Relaxed point defects in AgGa5S8 (P-42m)

Each is one defect in a periodic cell, named by the atoms that it adds and removes. Nearby atoms may have rearranged, and its site needn't be the most stable one. Unless it was free, the lattice is the bulk crystal's, which may come from another functional.

One S vacancy (Ag4Ga20S31, charge +2), loosely relaxed in r2SCAN+rVV10:
55
Lattice="10.3591 0 0 0 10.3591 0 0 0 11.1339" pbc="T T T"
Ag 5.138 5.077 0.031
S 6.567 1.394 1.549
S 3.669 3.676 1.529
S 8.961 3.858 1.535
S 1.387 6.58 1.543
S 6.577 6.596 1.467
S 3.846 8.981 1.533
S 9.169 9.175 1.647
Ga 5.196 2.631 2.803
Ga 2.622 5.203 2.796
Ga 7.718 5.263 2.837
Ga 5.248 7.739 2.84
Ga 7.76 0.049 2.87
Ga 0.047 7.768 2.871
Ga 9.984 2.999 3.233
Ga 2.975 9.991 3.234
S 3.962 1.297 4.33
S 1.281 3.986 4.34
S 6.376 3.996 4.292
S 3.975 6.394 4.278
S 9.123 6.432 4.288
S 6.42 9.139 4.305
S 9.113 1.286 4.387
S 1.26 9.128 4.404
Ga 7.679 2.638 5.634
Ga 2.622 7.685 5.634
Ga 7.769 7.772 5.582
Ga 2.556 2.567 5.651
S 1.197 1.193 6.816
S 6.346 1.217 6.789
S 3.943 3.948 6.802
S 9.111 3.969 6.801
S 1.218 6.348 6.805
S 6.403 6.394 6.783
S 3.973 9.1 6.794
S 9.144 9.135 6.79
Ga 7.748 0.009 8.231
Ga 0.007 7.747 8.247
Ga 5.158 2.591 8.281
Ga 10.329 2.589 8.259
Ga 2.596 5.162 8.293
Ga 7.76 5.206 8.272
Ga 5.189 7.737 8.267
Ga 2.609 10.343 8.253
S 6.552 3.807 9.544
S 1.47 8.887 9.531
S 6.591 8.952 9.528
S 3.77 1.381 9.566
S 8.881 1.448 9.553
S 1.385 3.751 9.551
S 3.81 6.543 9.576
S 8.962 6.593 9.567
Ag 10.106 10.075 10.743
Ag 5.253 0.002 11.056
Ag 0.056 5.201 11.06

One S vacancy (Ag4Ga20S31, charge -2), relaxed in r2SCAN+rVV10:
55
Lattice="10.3591 0 0 0 10.3591 0 0 0 11.1339" pbc="T T T"
Ag 10.335 5.142 0.02
Ag 5.174 10.314 0.015
Ag 5.163 5.164 0.069
Ag 0.441 0.402 0.656
S 8.851 3.856 1.526
S 3.938 8.765 1.496
S 6.521 1.361 1.607
S 3.712 3.762 1.584
S 1.332 6.546 1.611
S 6.596 6.548 1.61
S 9.042 9.086 1.577
Ga 2.423 0.01 2.233
Ga 0.131 2.394 2.398
Ga 7.769 0.028 2.928
Ga 5.112 2.548 2.895
Ga 7.761 5.149 2.887
Ga 2.523 5.155 2.924
Ga 5.221 7.719 2.906
Ga 10.351 7.798 2.914
S 3.819 1.165 4.177
S 9.107 1.242 4.318
S 1.172 3.927 4.301
S 9.116 6.411 4.348
S 1.246 9.154 4.268
S 6.36 3.934 4.35
S 3.937 6.383 4.355
S 6.396 9.127 4.368
Ga 2.566 2.567 5.446
Ga 7.764 2.549 5.527
Ga 2.552 7.81 5.499
Ga 7.785 7.788 5.581
S 1.242 1.24 6.81
S 3.932 3.899 6.782
S 9.109 3.922 6.821
S 1.238 6.44 6.822
S 6.417 6.419 6.819
S 3.909 9.134 6.83
S 9.149 9.139 6.827
S 6.425 1.221 6.859
Ga 2.609 5.179 8.221
Ga 2.555 0.001 8.302
Ga 7.832 0.027 8.314
Ga 0.005 2.573 8.274
Ga 5.163 2.58 8.266
Ga 7.777 5.173 8.27
Ga 0.031 7.798 8.305
Ga 5.171 7.786 8.259
S 1.378 3.833 9.534
S 3.793 6.562 9.548
S 6.572 8.988 9.54
S 3.793 1.378 9.586
S 6.533 3.813 9.556
S 8.978 6.568 9.556
S 1.281 9.102 9.649
S 9.103 1.328 9.656

One S vacancy (Ag4Ga20S31, charge +1, atomic moments summing to 0.5 μB), loosely relaxed in r2SCAN+rVV10:
55
Lattice="10.3591 0 0 0 10.3591 0 0 0 11.1339" pbc="T T T"
Ag 5.163 5.081 0.066
S 6.548 6.606 1.531
S 6.556 1.384 1.566
S 3.69 3.669 1.562
S 8.987 3.803 1.559
S 1.372 6.545 1.565
S 3.73 9.035 1.57
S 9.126 9.109 1.64
Ga 2.618 5.186 2.828
Ga 7.736 5.227 2.849
Ga 5.158 7.824 2.839
Ga 2.528 0.038 2.918
Ga 7.761 0.032 2.873
Ga 5.172 2.575 2.866
Ga 0.054 7.762 2.904
Ga 10.186 2.782 3.098
S 3.952 1.227 4.344
S 6.385 3.977 4.303
S 3.977 6.404 4.28
S 9.124 6.409 4.304
S 6.412 9.158 4.318
S 9.125 1.24 4.381
S 1.273 3.966 4.359
S 1.211 9.115 4.398
Ga 2.625 2.575 5.623
Ga 7.728 2.634 5.597
Ga 2.62 7.741 5.566
Ga 7.766 7.773 5.559
S 1.235 1.21 6.804
S 6.388 1.231 6.788
S 3.974 3.964 6.817
S 9.133 3.964 6.807
S 1.247 6.379 6.796
S 6.416 6.401 6.794
S 3.985 9.104 6.793
S 9.133 9.131 6.801
Ga 2.636 -0.001 8.241
Ga 7.755 0 8.247
Ga 0.02 7.754 8.238
Ga 0.005 2.587 8.25
Ga 5.19 2.595 8.278
Ga 2.604 5.176 8.282
Ga 7.773 5.202 8.271
Ga 5.183 7.74 8.273
S 8.927 1.431 9.549
S 1.401 3.763 9.549
S 1.472 8.918 9.519
S 6.574 8.963 9.543
S 3.812 1.379 9.562
S 6.57 3.811 9.557
S 3.819 6.534 9.589
S 8.982 6.59 9.561
Ag 10.15 10.094 10.827
Ag 0.038 5.172 11.079
Ag 5.202 10.3 11.124

One S vacancy (Ag4Ga20S31, charge -1, atomic moments summing to 0.7 μB), loosely relaxed in r2SCAN+rVV10:
55
Lattice="10.3591 0 0 0 10.3591 0 0 0 11.1339" pbc="T T T"
Ag 5.183 5.148 0.041
Ag 10.336 5.123 -0.001
Ag 5.145 10.307 0.004
Ag 0.478 0.456 0.698
S 8.905 3.799 1.539
S 3.807 8.894 1.541
S 9.068 9.079 1.549
S 6.529 1.341 1.581
S 3.727 3.744 1.563
S 1.334 6.534 1.584
S 6.574 6.568 1.586
Ga 2.365 0.075 2.497
Ga 0.086 2.361 2.526
Ga 5.135 2.539 2.867
Ga 2.527 5.142 2.881
Ga 7.758 5.151 2.866
Ga 5.167 7.752 2.871
Ga 10.346 7.77 2.89
Ga 7.76 10.35 2.894
S 3.829 1.166 4.194
S 1.162 3.847 4.229
S 9.123 1.212 4.294
S 6.371 3.924 4.329
S 3.912 6.387 4.325
S 9.117 6.401 4.331
S 1.202 9.147 4.292
S 6.394 9.122 4.345
Ga 2.554 2.552 5.483
Ga 7.79 2.566 5.52
Ga 2.559 7.808 5.518
Ga 7.781 7.779 5.576
S 1.228 1.221 6.813
S 6.453 1.225 6.834
S 3.925 3.914 6.755
S 9.135 3.925 6.812
S 6.417 6.412 6.809
S 1.231 6.461 6.838
S 3.922 9.139 6.82
S 9.142 9.136 6.84
Ga 5.181 2.594 8.232
Ga 2.609 5.184 8.226
Ga 2.576 0.01 8.299
Ga 7.828 0.03 8.33
Ga 0.006 2.571 8.283
Ga 7.794 5.186 8.259
Ga 0.031 7.822 8.34
Ga 5.179 7.783 8.256
S 1.393 3.82 9.533
S 6.555 3.809 9.53
S 3.802 6.561 9.547
S 6.564 8.989 9.549
S 3.813 1.403 9.558
S 8.978 6.576 9.573
S 9.111 1.327 9.676
S 1.309 9.127 9.675

One Ag vacancy (Ag3Ga20S32, charge -1), relaxed in r2SCAN+rVV10:
55
Lattice="10.3591 0 0 0 10.3591 0 0 0 11.1339" pbc="T T T"
S 1.269 1.271 1.514
S 9.085 9.095 1.521
S 6.556 1.369 1.585
S 3.799 3.798 1.582
S 8.998 3.804 1.591
S 1.363 6.554 1.598
S 6.56 6.562 1.582
S 3.803 8.995 1.596
Ga 2.539 0.03 2.84
Ga 0.033 2.544 2.841
Ga 10.326 7.817 2.84
Ga 7.81 10.334 2.842
Ga 5.18 2.578 2.87
Ga 2.58 5.174 2.874
Ga 7.777 5.177 2.869
Ga 5.183 7.779 2.874
S 3.941 1.226 4.316
S 9.125 1.237 4.33
S 1.22 3.947 4.329
S 6.395 3.964 4.33
S 3.95 6.408 4.325
S 9.133 6.417 4.314
S 1.224 9.134 4.34
S 6.414 9.138 4.329
Ga 2.591 2.588 5.562
Ga 7.767 2.591 5.555
Ga 2.584 7.774 5.56
Ga 7.77 7.766 5.562
S 1.242 1.235 6.799
S 6.42 1.226 6.805
S 9.133 3.939 6.803
S 3.954 3.95 6.806
S 1.229 6.427 6.821
S 6.409 6.404 6.808
S 3.932 9.13 6.819
S 9.124 9.116 6.797
Ga 7.821 0.033 8.283
Ga 10.323 2.537 8.283
Ga 5.182 2.574 8.258
Ga 2.586 5.185 8.261
Ga 7.786 5.177 8.259
Ga 0.025 7.816 8.303
Ga 5.175 7.776 8.261
Ga 2.548 10.337 8.302
S 1.375 3.788 9.522
S 6.579 3.78 9.541
S 6.572 8.983 9.525
S 9.077 1.28 9.616
S 3.8 1.38 9.556
S 3.781 6.581 9.562
S 8.98 6.562 9.554
S 1.26 9.103 9.614
Ag 0.029 5.155 11.116
Ag 5.203 5.157 11.111
Ag 5.207 10.329 11.12

One Ga vacancy (Ag4Ga19S32, charge -3), relaxed in r2SCAN+rVV10:
55
Lattice="10.3591 0 0 0 10.3591 0 0 0 11.1339" pbc="T T T"
Ag 0.013 5.165 0.004
Ag 5.221 10.317 0.011
S 1.33 1.344 1.581
S 6.555 1.397 1.581
S 3.836 3.848 1.582
S 8.96 3.796 1.565
S 1.383 6.578 1.564
S 6.544 6.561 1.624
S 3.782 8.982 1.581
S 8.977 8.995 1.625
Ga 7.762 0.043 2.893
Ga 2.675 0.103 2.92
Ga 5.077 2.504 2.921
Ga 0.085 2.692 2.907
Ga 2.488 5.095 2.906
Ga 7.762 5.146 2.886
Ga 0.032 7.777 2.886
Ga 5.137 7.776 2.892
S 3.903 1.277 4.344
S 9.135 1.256 4.317
S 6.393 3.943 4.332
S 1.229 3.952 4.332
S 3.923 6.404 4.316
S 9.127 6.411 4.327
S 1.237 9.145 4.331
S 6.39 9.147 4.345
Ga 7.766 2.592 5.564
Ga 2.587 7.772 5.563
Ga 7.765 7.774 5.56
S 1.258 1.229 6.802
S 6.409 1.248 6.822
S 3.95 3.922 6.801
S 9.142 3.92 6.814
S 1.26 6.395 6.814
S 6.414 6.406 6.804
S 3.931 9.128 6.821
S 9.132 9.125 6.803
Ga 2.507 0.087 8.234
Ga 0.096 2.48 8.219
Ga 5.093 2.675 8.234
Ga 2.698 5.082 8.22
Ga 7.78 5.141 8.246
Ga 0.037 7.758 8.246
Ga 7.778 0.035 8.252
Ga 5.144 7.76 8.253
S 1.359 3.818 9.541
S 8.977 6.561 9.524
S 6.569 8.97 9.51
S 3.827 1.353 9.576
S 8.965 1.397 9.577
S 6.595 3.771 9.561
S 3.781 6.573 9.577
S 1.408 8.944 9.559
Ag 5.222 5.17 11.094
Ag 0.009 10.316 11.094

One interstitial S atom (Ag4Ga20S33, charge -2), relaxed in r2SCAN+rVV10:
57
Lattice="10.3591 0 0 0 10.3591 0 0 0 11.1339" pbc="T T T"
Ag 10.332 5.171 0.033
Ag 5.195 10.305 0.026
Ag 0.165 0.128 0.126
S 1.863 1.86 0.736
S 6.567 1.36 1.59
S 8.95 3.731 1.563
S 4.02 4.023 1.556
S 1.357 6.577 1.583
S 6.651 6.668 1.648
S 3.718 8.973 1.571
S 9.118 9.129 1.736
Ga 2.715 0.482 2.382
Ga 0.483 2.749 2.353
Ga 2.711 5.297 2.849
Ga 5.292 2.718 2.855
Ga 7.831 5.173 2.901
Ga 5.154 7.839 2.904
Ga 7.778 0.088 3.016
Ga 0.095 7.8 3.011
S 0.861 0.911 3.589
S 4.082 1.284 4.164
S 1.267 4.108 4.162
S 6.367 4.077 4.363
S 4.068 6.371 4.35
S 9.123 6.382 4.36
S 6.352 9.129 4.376
S 8.785 1.223 4.641
S 1.267 8.823 4.608
Ga 2.226 2.246 5.137
Ga 7.722 7.732 5.563
Ga 7.497 2.595 5.68
Ga 2.596 7.508 5.678
S 3.769 3.772 6.739
S 9.025 3.885 6.837
S 6.375 6.364 6.84
S 3.9 9.011 6.849
S 1.137 1.125 6.878
S 6.215 1.175 6.919
S 1.179 6.226 6.914
S 9.057 9.054 6.86
Ga 10.282 2.517 8.27
Ga 5.01 2.588 8.25
Ga 2.591 5.015 8.255
Ga 7.733 5.131 8.293
Ga 5.133 7.706 8.304
Ga 10.316 7.686 8.283
Ga 2.537 10.286 8.273
Ga 7.686 10.321 8.281
S 6.484 3.741 9.53
S 3.766 1.283 9.562
S 8.919 1.306 9.592
S 1.268 3.767 9.55
S 3.738 6.475 9.561
S 8.906 6.528 9.601
S 1.309 8.923 9.575
S 6.528 8.901 9.589
Ag 5.427 5.383 11.066

One interstitial S atom (Ag4Ga20S33, charge -1, atomic moments summing to 0.7 μB), loosely relaxed in r2SCAN+rVV10:
57
Lattice="10.3591 0 0 0 10.3591 0 0 0 11.1339" pbc="T T T"
Ag 10.332 5.162 0.026
Ag 5.195 10.319 0.009
Ag 0.148 0.114 0.112
S 1.809 1.852 0.805
S 8.901 3.746 1.547
S 3.72 8.942 1.537
S 6.566 1.348 1.594
S 4.009 4.004 1.578
S 1.348 6.567 1.591
S 6.628 6.658 1.641
S 9.101 9.101 1.694
Ga 2.799 0.435 2.388
Ga 0.417 2.846 2.373
Ga 5.304 2.706 2.866
Ga 7.803 5.189 2.912
Ga 2.705 5.3 2.859
Ga 5.157 7.833 2.906
Ga 7.775 0.049 2.994
Ga 0.063 7.789 2.995
S 0.849 0.9 3.464
S 4.072 1.261 4.176
S 1.248 4.1 4.18
S 6.391 4.038 4.384
S 4.03 6.403 4.364
S 9.114 6.381 4.362
S 6.354 9.126 4.374
S 8.848 1.137 4.629
S 1.186 8.88 4.603
Ga 2.268 2.287 5.177
Ga 7.723 7.734 5.582
Ga 7.589 2.574 5.68
Ga 2.574 7.589 5.685
S 3.771 3.774 6.733
S 1.144 1.133 6.847
S 9.066 3.9 6.839
S 6.372 6.359 6.839
S 3.918 9.046 6.847
S 6.255 1.181 6.903
S 1.188 6.252 6.905
S 9.06 9.051 6.879
Ga 5.024 2.586 8.241
Ga 10.295 2.519 8.273
Ga 2.598 5.028 8.252
Ga 7.733 5.132 8.293
Ga 5.138 7.708 8.303
Ga 10.315 7.686 8.298
Ga 2.542 10.292 8.271
Ga 7.693 10.317 8.292
S 6.488 3.735 9.527
S 3.752 1.303 9.571
S 8.925 1.318 9.592
S 1.294 3.755 9.573
S 3.74 6.481 9.56
S 8.904 6.523 9.613
S 1.323 8.928 9.576
S 6.53 8.9 9.596
Ag 5.404 5.353 11.068

One interstitial Ag atom (Ag5Ga20S32, charge +1), relaxed in r2SCAN+rVV10:
57
Lattice="10.3591 0 0 0 10.3591 0 0 0 11.1339" pbc="T T T"
Ag 2.694 2.499 0.008
Ag 10.308 5.234 0.077
Ag 5.345 10.166 0.102
S 6.582 1.358 1.604
S 8.965 3.776 1.597
S 6.575 6.545 1.612
S 1.391 6.555 1.607
S 3.799 8.934 1.607
S 8.976 8.941 1.616
S 1.262 1.233 1.661
S 3.941 3.909 1.671
Ga 5.233 2.542 2.932
Ga 10.321 2.589 2.917
Ga 2.57 5.192 2.927
Ga 7.767 5.157 2.905
Ga 5.189 7.733 2.907
Ga 10.357 7.743 2.911
Ga 2.609 10.286 2.929
Ga 7.779 10.325 2.907
S 3.95 1.205 4.341
S 1.222 3.934 4.349
S 9.151 1.192 4.356
S 6.411 3.936 4.38
S 3.965 6.37 4.364
S 9.14 6.372 4.354
S 1.219 9.111 4.379
S 6.396 9.118 4.36
Ga 2.589 2.568 5.577
Ga 7.793 2.561 5.572
Ga 2.595 7.73 5.575
Ga 7.77 7.743 5.573
S 1.243 1.204 6.83
S 6.435 1.186 6.784
S 3.954 3.916 6.827
S 9.152 3.922 6.804
S 1.235 6.366 6.804
S 6.417 6.367 6.807
S 3.973 9.086 6.785
S 9.147 9.099 6.804
Ga 5.242 2.57 8.217
Ga 2.589 10.276 8.222
Ga 10.328 2.536 8.257
Ga 2.625 5.194 8.255
Ga 7.788 5.154 8.259
Ga -0.001 7.729 8.257
Ga 5.192 7.731 8.26
Ga 7.786 10.327 8.26
S 3.974 1.187 9.483
S 6.6 3.744 9.546
S 1.285 3.878 9.517
S 1.405 8.921 9.545
S 6.608 8.909 9.533
S 8.961 1.361 9.582
S 8.967 6.548 9.559
S 3.794 6.562 9.585
Ag 5.315 5.223 11.047
Ag 10.303 10.214 11.066

One interstitial Ga atom (Ag4Ga21S32, charge +3), relaxed in r2SCAN+rVV10:
57
Lattice="10.3591 0 0 0 10.3591 0 0 0 11.1339" pbc="T T T"
Ga 2.614 2.562 0.021
Ag 10.25 5.286 0.102
Ag 5.367 10.171 0.117
S 1.326 1.298 1.513
S 3.88 3.851 1.511
S 6.624 1.367 1.57
S 8.94 3.787 1.574
S 6.578 6.55 1.62
S 1.391 6.597 1.574
S 3.812 8.913 1.57
S 8.987 8.959 1.62
Ga 5.274 2.512 2.9
Ga 10.303 2.648 2.896
Ga 2.531 5.233 2.894
Ga 7.781 5.183 2.917
Ga 5.212 7.754 2.914
Ga 10.354 7.756 2.916
Ga 2.667 10.262 2.901
Ga 7.783 10.325 2.913
S 3.951 1.227 4.306
S 9.18 1.215 4.336
S 1.24 3.938 4.323
S 3.962 6.356 4.336
S 6.39 3.941 4.358
S 9.158 6.379 4.368
S 1.236 9.147 4.357
S 6.398 9.139 4.377
Ga 2.601 2.578 5.583
Ga 7.793 2.575 5.581
Ga 2.603 7.744 5.58
Ga 7.78 7.756 5.582
S 6.414 1.205 6.826
S 9.181 3.923 6.838
S 1.255 6.356 6.838
S 6.418 6.369 6.806
S 3.973 9.122 6.827
S 9.167 9.119 6.805
S 1.268 1.222 6.876
S 3.956 3.91 6.878
Ga 10.303 2.497 8.289
Ga 5.281 2.623 8.275
Ga 2.678 5.232 8.29
Ga 7.795 5.178 8.265
Ga 0.001 7.743 8.264
Ga 5.213 7.734 8.268
Ga 2.554 10.256 8.274
Ga 7.801 10.324 8.267
S 6.608 8.929 9.543
S 8.939 1.37 9.626
S 6.651 3.755 9.594
S 3.806 6.596 9.626
S 8.964 6.574 9.568
S 1.422 8.886 9.594
S 3.893 1.283 9.675
S 1.332 3.844 9.679
Ag 5.359 5.262 11.034
Ag 10.275 10.179 11.035

One interstitial Ga atom (Ag4Ga21S32, charge +1), relaxed in r2SCAN+rVV10:
57
Lattice="10.3591 0 0 0 10.3591 0 0 0 11.1339" pbc="T T T"
Ag 10.308 5.229 0.068
Ga 1.986 3.191 0.285
S 6.595 1.33 1.567
S 8.976 3.757 1.602
S 6.599 6.541 1.58
S 1.421 6.559 1.602
S 3.849 8.942 1.567
S 8.994 8.937 1.58
S 1.277 1.176 1.712
S 4.002 3.899 1.711
Ga 5.291 2.513 2.926
Ga 7.776 5.157 2.892
Ga 0.021 7.76 2.891
Ga 5.233 7.751 2.874
Ga 2.665 10.246 2.925
Ga 7.788 10.306 2.873
Ga 10.314 2.567 2.952
Ga 2.614 5.223 2.951
S 3.998 1.18 4.321
S 1.25 3.928 4.342
S 9.153 6.384 4.328
S 9.098 1.192 4.366
S 6.39 3.952 4.352
S 3.986 6.44 4.365
S 1.225 9.148 4.351
S 6.42 9.119 4.351
Ga 2.632 2.548 5.539
Ga 7.703 2.561 5.569
Ga 7.79 7.747 5.569
Ga 2.615 7.835 5.57
S 9.085 3.928 6.718
S 1.25 6.453 6.718
S 1.273 1.164 6.751
S 6.381 1.184 6.836
S 4.016 3.906 6.752
S 6.424 6.397 6.816
S 9.139 9.115 6.815
S 3.993 9.156 6.837
Ga 10.296 2.505 8.067
Ga 2.672 5.242 8.067
Ga 5.196 2.591 8.281
Ga 7.8 5.165 8.255
Ga 0.01 7.738 8.255
Ga 5.21 7.763 8.276
Ga 2.588 10.342 8.283
Ga 7.775 10.329 8.276
S 1.092 4.086 9.139
S 9.028 1.372 9.521
S 3.807 6.51 9.519
S 3.688 1.49 9.598
S 6.63 3.741 9.553
S 8.93 6.606 9.564
S 1.436 8.907 9.553
S 6.532 9.007 9.589
Ag 5.3 5.194 11.05
Ag 5.122 0.056 11.102
Ag 10.343 10.235 11.051

One interstitial Ga atom (Ag4Ga21S32, charge +2, atomic moments summing to 0.7 μB), relaxed in r2SCAN+rVV10:
57
Lattice="10.3591 0 0 0 10.3591 0 0 0 11.1339" pbc="T T T"
Ga 2.516 2.663 0.021
Ag 10.288 5.248 0.05
Ag 5.305 10.231 0.079
S 1.278 1.25 1.626
S 6.594 1.381 1.569
S 8.958 3.795 1.57
S 3.929 3.901 1.627
S 1.383 6.579 1.57
S 6.569 6.57 1.587
S 3.796 8.942 1.569
S 8.967 8.969 1.586
Ga 5.264 2.54 2.921
Ga 10.293 2.63 2.916
Ga 2.548 5.243 2.916
Ga 7.768 5.192 2.881
Ga 5.199 7.768 2.886
Ga 10.345 7.769 2.881
Ga 2.638 10.273 2.921
Ga 7.769 10.338 2.886
S 3.952 1.226 4.315
S 9.133 1.221 4.341
S 1.222 3.956 4.33
S 6.389 3.974 4.347
S 3.957 6.404 4.341
S 9.137 6.4 4.334
S 1.204 9.148 4.347
S 6.39 9.147 4.352
Ga 2.592 2.586 5.559
Ga 7.756 2.597 5.56
Ga 2.581 7.781 5.56
Ga 7.768 7.77 5.562
S 1.244 1.222 6.813
S 6.399 1.216 6.797
S 3.956 3.935 6.814
S 9.128 3.957 6.782
S 1.22 6.409 6.782
S 6.405 6.396 6.792
S 3.962 9.137 6.797
S 9.142 9.133 6.792
Ga 10.276 2.538 8.194
Ga 5.241 2.625 8.236
Ga 2.64 5.262 8.194
Ga 5.193 7.762 8.249
Ga 2.554 10.296 8.236
Ga 7.775 10.344 8.25
Ga 7.774 5.197 8.254
Ga 10.341 7.764 8.254
S 1.251 3.927 9.453
S 6.58 8.958 9.535
S 3.879 1.299 9.571
S 8.944 1.396 9.567
S 6.607 3.776 9.559
S 3.782 6.593 9.567
S 8.943 6.595 9.56
S 1.402 8.931 9.559
Ag 5.297 5.26 11.033
Ag 10.278 10.241 11.033

S in place of one Ag atom (Ag3Ga20S33, charge +1), loosely relaxed in r2SCAN+rVV10:
56
Lattice="10.3591 0 0 0 10.3591 0 0 0 11.1339" pbc="T T T"
S 0 0.004 0.758
S 6.545 1.382 1.532
S 3.738 3.74 1.501
S 8.979 3.81 1.532
S 1.376 6.551 1.526
S 6.62 6.62 1.501
S 3.811 8.982 1.53
S 1.275 1.278 1.78
S 9.081 9.089 1.777
Ga 5.172 2.615 2.815
Ga 2.606 5.173 2.807
Ga 7.748 5.187 2.812
Ga 5.188 7.749 2.81
Ga 7.641 0.129 2.989
Ga 10.234 2.718 2.99
Ga 0.124 7.648 2.986
Ga 2.713 10.233 2.989
S 3.985 1.259 4.312
S 1.251 3.988 4.315
S 6.369 3.994 4.272
S 3.972 6.383 4.259
S 9.103 6.374 4.31
S 6.372 9.108 4.313
S 9.081 1.28 4.382
S 1.265 9.093 4.394
Ga 2.611 2.614 5.574
Ga 7.696 2.663 5.601
Ga 2.652 7.705 5.609
Ga 7.746 7.746 5.572
S 1.242 1.236 6.722
S 9.123 9.116 6.72
S 6.361 1.24 6.76
S 3.97 3.974 6.795
S 9.119 3.997 6.761
S 1.243 6.365 6.776
S 6.386 6.388 6.794
S 3.995 9.115 6.774
Ga 7.783 0.02 8.186
Ga 10.338 2.573 8.189
Ga 0.01 7.781 8.199
Ga 2.578 10.344 8.197
Ga 5.168 2.588 8.262
Ga 2.593 5.18 8.273
Ga 7.773 5.191 8.264
Ga 5.179 7.763 8.271
S 1.337 9.019 9.446
S 9.02 1.335 9.459
S 3.765 1.373 9.52
S 1.38 3.753 9.501
S 6.585 3.773 9.538
S 8.982 6.595 9.524
S 6.604 8.978 9.499
S 3.776 6.583 9.574
Ag 0.025 5.156 11.035
Ag 5.203 10.332 11.035
Ag 5.207 5.153 11.098

S in place of one Ga atom (Ag4Ga19S33, charge +1), loosely relaxed in r2SCAN+rVV10:
56
Lattice="10.3591 0 0 0 10.3591 0 0 0 11.1339" pbc="T T T"
S 9.141 3.759 1.401
S 1.161 1.497 1.48
S 6.554 6.52 1.536
S 3.747 9.061 1.545
S 6.609 1.408 1.586
S 3.739 3.757 1.581
S 1.38 6.532 1.609
S 8.965 8.998 1.614
S 10.299 2.627 2.654
Ga 5.178 2.588 2.845
Ga 5.154 7.783 2.839
Ga 2.562 0.018 2.932
Ga 2.6 5.156 2.945
Ga 7.76 5.181 2.885
Ga 10.357 7.767 2.872
Ga 7.735 0 2.951
S 3.913 1.265 4.308
S 6.439 3.927 4.301
S 3.987 6.443 4.309
S 9.132 6.389 4.313
S 6.339 9.104 4.328
S 1.191 9.153 4.343
S 9.031 1.022 4.502
S 1.324 4.151 4.524
Ga 7.752 2.516 5.59
Ga 2.615 2.672 5.604
Ga 2.607 7.781 5.566
Ga 7.737 7.755 5.56
S 1.264 1.236 6.782
S 6.337 1.223 6.839
S 9.107 3.938 6.784
S 1.239 6.438 6.823
S 6.406 6.389 6.816
S 3.956 9.136 6.815
S 9.116 9.102 6.805
S 4.029 3.963 6.852
Ga 10.356 2.581 8.21
Ga 7.74 10.35 8.236
Ga 2.609 0.03 8.264
Ga 5.19 2.592 8.337
Ga 2.621 5.19 8.251
Ga 7.775 5.169 8.267
Ga 5.175 7.76 8.271
Ga 10.356 7.781 8.28
S 8.96 1.388 9.516
S 1.404 3.768 9.502
S 3.784 1.39 9.614
S 6.603 3.794 9.6
S 3.779 6.581 9.582
S 8.955 6.583 9.575
S 1.407 8.992 9.559
S 6.576 8.957 9.552
Ag 0.141 5.276 11.018
Ag 5.258 0.002 11.124
Ag 5.133 5.118 11.122
Ag 10.258 10.252 11.064

Ag in place of one S atom (Ag5Ga20S31, charge +1), loosely relaxed in r2SCAN+rVV10:
56
Lattice="10.3591 0 0 0 10.3591 0 0 0 11.1339" pbc="T T T"
Ag 10.288 5.15 0.008
Ag 5.178 10.217 0.021
Ag 0.3 0.343 0.616
Ag 2.178 2.21 0.749
S 8.906 3.731 1.503
S 3.708 8.922 1.523
S 9.028 9.024 1.52
S 6.521 1.321 1.57
S 3.868 3.868 1.607
S 1.333 6.524 1.573
S 6.573 6.593 1.615
Ga 2.417 0.071 2.622
Ga 0.062 2.403 2.567
Ga 5.211 2.532 2.91
Ga 7.778 5.145 2.874
Ga 2.526 5.197 2.916
Ga 5.132 7.784 2.887
Ga 10.333 7.753 2.873
Ga 7.753 10.323 2.873
S 3.828 1.18 4.205
S 9.17 1.199 4.238
S 1.164 3.809 4.19
S 9.131 6.391 4.331
S 6.386 9.138 4.345
S 1.175 9.179 4.268
S 6.409 3.925 4.352
S 3.901 6.419 4.353
Ga 2.53 2.537 5.536
Ga 7.843 2.57 5.54
Ga 2.548 7.838 5.559
Ga 7.773 7.769 5.578
S 6.47 1.223 6.82
S 3.902 3.912 6.779
S 9.181 3.92 6.839
S 6.407 6.396 6.799
S 9.137 9.135 6.83
S 3.917 9.164 6.844
S 1.212 1.203 6.854
S 1.217 6.472 6.863
Ga 5.19 2.599 8.238
Ga 7.813 0.004 8.327
Ga 10.342 2.541 8.327
Ga 2.607 5.193 8.261
Ga 7.79 5.184 8.252
Ga 5.173 7.767 8.252
Ga 2.558 10.348 8.338
Ga 10.355 7.827 8.358
S 6.586 3.778 9.532
S 6.566 8.958 9.546
S 3.828 1.377 9.597
S 1.379 3.802 9.592
S 3.782 6.58 9.572
S 8.949 6.577 9.583
S 9.064 1.313 9.705
S 1.302 9.098 9.714
Ag 5.308 5.239 11.082

Ag in place of one S atom (Ag5Ga20S31, charge -1), relaxed in r2SCAN+rVV10:
56
Lattice="10.3591 0 0 0 10.3591 0 0 0 11.1339" pbc="T T T"
Ag 10.302 5.161 0.029
Ag 5.19 10.284 0.024
Ag 0.326 0.276 0.662
Ag 2.19 2.174 0.815
S 8.756 3.889 1.491
S 3.923 8.725 1.473
S 6.517 1.345 1.609
S 3.837 3.87 1.638
S 1.331 6.528 1.615
S 6.587 6.573 1.642
S 9.014 9.033 1.584
Ga 2.485 10.31 2.254
Ga 0.026 2.499 2.359
Ga 7.769 0.017 2.929
Ga 7.737 5.17 2.928
Ga 5.207 7.733 2.938
Ga 10.348 7.773 2.924
Ga 5.169 2.524 2.955
Ga 2.511 5.191 2.978
S 3.828 1.165 4.2
S 1.252 9.168 4.239
S 9.143 1.272 4.26
S 1.162 3.915 4.294
S 6.37 3.934 4.392
S 3.935 6.401 4.391
S 9.118 6.404 4.368
S 6.399 9.14 4.381
Ga 7.801 2.545 5.538
Ga 2.548 2.556 5.466
Ga 2.543 7.829 5.529
Ga 7.777 7.784 5.598
S 1.233 1.226 6.831
S 6.439 1.216 6.847
S 3.916 3.895 6.796
S 9.133 3.918 6.835
S 1.225 6.443 6.833
S 6.409 6.407 6.821
S 3.914 9.144 6.842
S 9.149 9.142 6.821
Ga 2.607 5.176 8.236
Ga 7.818 0.009 8.314
Ga 10.341 2.544 8.294
Ga 5.177 2.581 8.257
Ga 7.781 5.171 8.268
Ga 0.018 7.799 8.31
Ga 5.165 7.774 8.262
Ga 2.546 10.345 8.316
S 6.567 8.969 9.544
S 3.803 1.37 9.601
S 1.356 3.821 9.563
S 6.559 3.787 9.552
S 3.78 6.562 9.561
S 8.965 6.576 9.559
S 9.078 1.304 9.669
S 1.286 9.076 9.658
Ag 5.263 5.234 11.132
